Relaxed point defects in Si3As3Sb (C2/m)

Each is one defect in a periodic cell, named by the atoms that it adds and removes. Nearby atoms may have rearranged, and its site needn't be the most stable one. Unless it was free, the lattice is the bulk crystal's, which may come from another functional.

Sb in place of one Si atom (As48Sb17Si47, charge +1), relaxed in r2SCAN+rVV10:
112
Lattice="0 -14.9022 0 5.7393 -7.4511 -11.8363 9.6152 0 11.7166" pbc="T T T"
As 7.169 -7.463 -9.578
As 7.245 -18.632 -9.487
As 7.228 -14.91 -9.499
As 7.254 -11.191 -9.473
Si 8.87 -18.568 -7.71
Si 8.843 -14.897 -7.716
Si 8.885 -11.226 -7.698
Sb 8.892 -7.444 -7.562
Sb 5.774 -16.77 -6.475
Sb 5.792 -13.023 -6.466
Sb 5.821 -9.313 -6.404
Sb 5.808 -5.607 -6.409
Sb 7.644 -18.602 -5.406
Sb 7.62 -14.903 -5.414
Sb 7.671 -11.195 -5.388
Sb 7.517 -7.45 -5.087
As 10.731 -20.489 -4.173
Si 4.568 -16.763 -4.161
As 10.721 -16.76 -4.172
Si 4.573 -13.042 -4.159
As 10.721 -13.038 -4.173
As 10.728 -9.306 -4.174
As 3.045 -14.9 -4.105
As 3.029 -11.192 -4.106
Si 4.537 -9.326 -4.138
As 3.024 -7.451 -4.103
Si 4.532 -5.578 -4.138
As 3.024 -3.709 -4.104
As 6.2 -16.753 -2.384
As 6.199 -13.024 -2.379
As 6.169 -9.293 -2.369
As 6.163 -5.576 -2.371
Si 10.632 -20.484 -1.804
Si 10.632 -16.758 -1.804
Si 10.631 -13.032 -1.805
Si 10.632 -9.306 -1.805
Si 2.971 -14.897 -1.735
Si 2.955 -11.168 -1.742
Si 2.936 -7.447 -1.732
Si 2.957 -3.723 -1.737
Si 12.905 -20.48 -1.289
Si 12.904 -16.753 -1.285
Si 12.903 -13.028 -1.286
Si 12.905 -9.301 -1.29
Si 5.243 -14.894 -1.223
Si 5.227 -11.175 -1.227
Si 5.207 -7.44 -1.211
Si 5.228 -3.706 -1.226
As 9.312 -18.62 -1.102
As 9.312 -14.893 -1.1
As 9.311 -11.166 -1.103
As 9.308 -7.443 -1.107
As 1.644 -13.033 -1.035
As 1.621 -9.315 -1.035
As 1.626 -5.573 -1.029
As 1.647 -1.856 -1.027
As 13.722 -20.493 0.936
As 13.73 -16.765 0.937
As 13.729 -13.037 0.937
As 13.722 -9.31 0.935
As 6.076 -14.903 1.005
As 6.061 -11.163 0.987
As 6.06 -7.452 0.998
As 6.069 -3.741 0.989
Si 10.136 -18.633 1.122
Si 10.139 -14.903 1.123
Si 10.135 -11.175 1.122
Si 10.124 -7.453 1.122
Si 2.471 -13.025 1.185
Si 2.458 -9.311 1.182
Si 2.464 -5.598 1.188
Si 2.479 -1.889 1.191
Si 12.408 -18.624 1.64
Si 12.41 -14.899 1.641
Si 12.407 -11.175 1.639
Si 12.397 -7.449 1.635
Si 4.754 -13.029 1.687
Si 4.73 -9.305 1.701
Si 4.736 -5.595 1.706
Si 4.763 -1.876 1.691
As 9.182 -16.773 2.278
As 9.181 -13.043 2.279
As 9.168 -9.321 2.279
As 9.17 -5.594 2.278
As 12.321 -18.628 4.008
As 12.323 -14.895 4.01
As 12.321 -11.164 4.006
As 12.315 -7.444 4.002
Si 10.801 -16.759 4.061
Si 10.801 -13.029 4.063
As 4.8 -12.863 4.061
As 4.653 -9.276 4.071
Si 10.792 -9.304 4.06
As 4.662 -5.624 4.077
Si 10.791 -5.582 4.06
As 4.808 -2.023 4.065
Sb 7.742 -14.899 5.313
Sb 7.744 -11.172 5.318
Sb 7.739 -7.448 5.314
Sb 7.739 -3.725 5.314
Sb 9.576 -16.758 6.363
Sb 9.576 -13.035 6.366
Sb 9.578 -9.301 6.367
Sb 9.576 -5.585 6.366
Si 6.519 -14.9 7.613
Si 6.509 -11.169 7.613
Si 6.509 -7.45 7.612
Si 6.506 -3.727 7.611
As 8.133 -14.885 9.398
As 8.126 -11.16 9.397
As 8.126 -7.435 9.397
As 8.124 -3.71 9.394

As in place of one Si atom (As49Sb16Si47, charge +1), relaxed in r2SCAN+rVV10:
112
Lattice="0 -14.9022 0 5.7393 -7.4511 -11.8363 9.6152 0 11.7166" pbc="T T T"
As 7.186 -7.464 -9.551
As 7.221 -18.633 -9.507
As 7.224 -14.914 -9.505
As 7.221 -11.194 -9.505
Si 8.839 -18.595 -7.726
Si 8.848 -14.899 -7.724
Si 8.841 -11.201 -7.725
As 8.839 -7.447 -7.689
Sb 5.779 -16.765 -6.484
Sb 5.784 -13.043 -6.48
Sb 5.778 -9.328 -6.467
Sb 5.781 -5.586 -6.463
Sb 7.633 -18.618 -5.416
Sb 7.63 -14.901 -5.419
Sb 7.636 -11.184 -5.413
Sb 7.571 -7.452 -5.325
As 10.727 -20.498 -4.172
Si 4.566 -16.766 -4.174
As 10.721 -16.767 -4.175
Si 4.565 -13.044 -4.172
As 10.721 -13.041 -4.175
Si 4.545 -9.316 -4.163
As 10.728 -9.31 -4.17
Si 4.543 -5.595 -4.16
As 3.041 -14.905 -4.12
As 3.034 -11.184 -4.122
As 3.02 -7.454 -4.117
As 3.034 -3.721 -4.121
As 6.199 -16.753 -2.398
As 6.197 -13.028 -2.396
As 6.183 -9.292 -2.394
As 6.183 -5.585 -2.392
Si 10.629 -20.492 -1.805
Si 10.628 -16.764 -1.807
Si 2.958 -14.902 -1.753
Si 10.628 -13.04 -1.808
Si 2.953 -11.167 -1.755
Si 10.63 -9.312 -1.803
Si 2.956 -3.732 -1.751
Si 2.94 -7.451 -1.746
Si 12.905 -20.485 -1.302
Si 12.903 -16.758 -1.3
Si 12.902 -13.033 -1.299
Si 12.906 -9.305 -1.301
Si 5.232 -14.896 -1.248
Si 5.228 -11.173 -1.248
Si 5.213 -7.443 -1.233
Si 5.23 -3.714 -1.246
As 9.308 -18.626 -1.106
As 9.307 -14.9 -1.105
As 1.634 -13.035 -1.054
As 9.309 -11.174 -1.106
As 9.305 -7.449 -1.107
As 1.633 -1.861 -1.051
As 1.62 -9.313 -1.046
As 1.623 -5.583 -1.045
As 13.722 -20.5 0.923
As 13.728 -16.767 0.922
As 13.729 -13.042 0.923
As 13.722 -9.31 0.924
As 6.058 -14.904 0.98
As 6.046 -11.176 0.98
As 6.051 -7.453 0.983
As 6.051 -3.73 0.982
Si 10.134 -18.637 1.115
Si 10.133 -14.909 1.116
Si 10.134 -11.183 1.116
Si 10.121 -7.458 1.117
Si 2.448 -13.027 1.169
Si 2.45 -9.315 1.173
Si 2.451 -5.601 1.175
Si 2.454 -1.89 1.172
Si 12.409 -18.628 1.626
Si 12.407 -14.902 1.626
Si 12.409 -11.178 1.626
Si 12.394 -7.452 1.624
Si 4.727 -13.044 1.668
Si 4.722 -9.309 1.686
Si 4.724 -5.592 1.687
Si 4.732 -1.86 1.67
As 9.171 -16.778 2.266
As 9.17 -13.05 2.267
As 9.161 -9.329 2.265
As 9.162 -5.597 2.265
As 12.313 -18.63 3.992
Si 10.792 -16.764 4.047
As 12.313 -14.901 3.993
As 4.672 -12.989 4.049
Si 10.792 -13.035 4.048
As 12.313 -11.172 3.993
Si 10.784 -9.312 4.044
As 12.305 -7.45 3.991
Si 10.785 -5.585 4.044
As 4.645 -9.306 4.055
As 4.645 -5.593 4.057
As 4.675 -1.906 4.051
Sb 7.738 -14.905 5.304
Sb 7.713 -11.189 5.302
Sb 7.714 -7.454 5.293
Sb 7.714 -3.718 5.301
Sb 9.559 -9.314 6.346
Sb 9.559 -5.584 6.346
Sb 9.578 -16.77 6.357
Sb 9.578 -13.031 6.357
Si 6.517 -14.905 7.609
Si 6.504 -11.18 7.61
Si 6.504 -7.454 7.605
Si 6.504 -3.729 7.61
As 8.137 -14.891 9.389
As 8.13 -11.165 9.387
As 8.127 -7.439 9.385
As 8.129 -3.715 9.387
